Relaxed structures: Fm-3m Cs2ZrCl6(110) on F-43m AlAs(110)

1 cell of Cs2ZrCl6(110) on 3 of AlAs(110), with [1-10] along [1-1-2]; the film is strained by −4.9% and −4.9% in the plane and +4.9% along its normal. The learned potential PET-MAD placed the film on the substrate, for up to three pairs of terminations. DFT then relaxed up to 6 Å on each side of the interface, with the rest of the substrate held and the rest of the film rigid, and the same atoms of each slab alone.

The interface (27 Al, 27 As, 30 Cl, 10 Cs and 5 Zr atoms), relaxed in r2SCAN+rVV10:
99
Lattice="4.0073 5.6672 0 -8.0146 5.6672 0 0 0 51.2" pbc="T T F"
As -2.008 4.08 6.65
As 2 4.08 6.65
As -2.008 9.747 6.65
Al -4.011 5.238 7.33
Al -0.003 5.238 7.33
Al -4.011 10.905 7.33
Al -2.003 2.849 8.772
Al 2.004 2.848 8.772
Al -2.003 8.516 8.772
As -0.001 1.425 8.886
As -4.008 7.093 8.886
As -0.001 7.093 8.886
As -2.003 4.222 10.849
As 2.005 4.222 10.849
As -2.003 9.889 10.849
Al -4.006 5.652 10.889
Al 0.001 5.652 10.889
Al -4.006 11.32 10.889
As 0 1.417 12.872
Al -2.004 2.834 12.872
Al 2.004 2.834 12.872
As -4.007 7.084 12.872
As 0 7.084 12.872
Al -2.004 8.501 12.872
Al 0 0 14.875
As -6.011 4.25 14.875
As -2.004 4.25 14.875
As 2.004 4.25 14.875
Al -4.007 5.667 14.875
Al 0 5.667 14.875
As 0 1.417 16.879
Al -2.004 2.834 16.879
Al 2.004 2.834 16.879
As -4.007 7.084 16.879
As 0 7.084 16.879
Al -2.004 8.501 16.879
Al 0.017 5.646 18.844
Al -0.002 0.009 18.899
As -1.995 4.224 18.923
As 2.015 4.224 18.898
Al -4.009 5.656 18.867
As -2.014 9.907 18.885
As 0.009 7.134 20.807
As -4.025 7.096 20.877
Al -2.012 8.512 20.919
As 0.024 1.385 20.956
Al -1.959 2.83 20.988
Al 1.983 2.866 20.967
Al -0.005 5.306 22.349
Al -4.042 5.227 22.412
Al -3.938 11.043 22.762
As 1.965 4.159 23.043
As -1.99 4.14 23.101
As -1.966 9.639 23.061
Cl 0.505 0.828 24.881
Cl -4.721 8.998 25.887
Cs -0.075 3.839 26.441
Cl -5.531 4.071 26.951
Zr -3.732 10.824 27.11
Cl 2.168 6.401 27.292
Cs -3.302 6.592 27.542
Cl -6.654 6.972 28.422
Cl -4.238 9.611 29.187
Cl -2.332 3.815 29.376
Cl -0.417 6.708 29.412
Cs -1.244 0.951 31.082
Cl 0.668 3.84 31.166
Cs -5.452 3.908 31.17
Zr -1.333 5.237 31.154
Cl -3.387 6.645 31.151
Cl -2.359 3.855 32.922
Cl -0.367 6.658 32.921
Cl -6.373 6.65 33.198
Cl -4.366 9.521 33.203
Cl -1.366 1 34.972
Cl -5.373 3.841 34.976
Cs 0.571 3.882 34.975
Zr -7.375 5.257 34.975
Cs -3.3 6.627 34.978
Cl -6.378 6.658 36.748
Cl -4.362 9.522 36.75
Cl -2.362 3.854 37.031
Cl -0.362 6.65 37.026
Cl 0.641 3.832 38.812
Cs -5.477 3.919 38.85
Zr -1.362 5.258 38.788
Cl -3.369 6.68 38.807
Cs -1.249 0.926 38.852
Cl -2.356 3.852 40.568
Cl -0.366 6.664 40.565
Cl -6.391 6.634 40.965
Cl -4.345 9.531 40.969
Cs 0.611 3.861 42.582
Cs -3.329 6.646 42.595
Cl -1.383 1.018 42.73
Cl -5.347 3.82 42.732
Zr -7.372 5.253 42.815
Cl -6.358 6.691 44.48
Cl -4.379 9.483 44.481

The strained slab of Fm-3m Cs2ZrCl6(110) alone (30 Cl, 10 Cs and 5 Zr atoms), relaxed in r2SCAN+rVV10:
45
Lattice="4.0073 5.6672 0 -8.0146 5.6672 0 0 0 33.6" pbc="T T F"
Cl -6.324 6.67 7.319
Cl -4.358 9.45 7.317
Zr -7.34 5.223 8.973
Cl -1.349 0.987 9.086
Cl -5.316 3.791 9.069
Cs 0.642 3.829 9.211
Cs -3.295 6.616 9.189
Cl -6.353 6.606 10.831
Cl -4.311 9.497 10.828
Cl -2.328 3.816 11.202
Cl -0.333 6.633 11.202
Cs -1.214 0.89 12.922
Cs -5.449 3.887 12.924
Cl 0.679 3.799 12.958
Zr -1.33 5.224 12.981
Cl -3.338 6.647 12.962
Cl -2.324 3.821 14.742
Cl -0.332 6.624 14.741
Cl -6.338 6.616 15.018
Cl -4.331 9.488 15.024
Cl -1.33 0.966 16.792
Cl -5.338 3.807 16.796
Cs 0.606 3.848 16.795
Zr -7.34 5.223 16.795
Cs -3.265 6.594 16.798
Cl -6.342 6.624 18.569
Cl -4.327 9.489 18.57
Cl -0.327 6.616 18.846
Cl -2.327 3.821 18.851
Cl 0.676 3.798 20.633
Zr -1.327 5.224 20.609
Cl -3.334 6.646 20.627
Cs -1.214 0.893 20.672
Cs -5.442 3.886 20.67
Cl -2.321 3.818 22.388
Cl -0.33 6.631 22.385
Cl -6.356 6.6 22.785
Cl -4.31 9.497 22.789
Cs 0.646 3.828 24.402
Cs -3.293 6.612 24.415
Cl -1.347 0.984 24.55
Cl -5.312 3.787 24.552
Zr -7.337 5.22 24.635
Cl -6.322 6.657 26.3
Cl -4.343 9.449 26.302
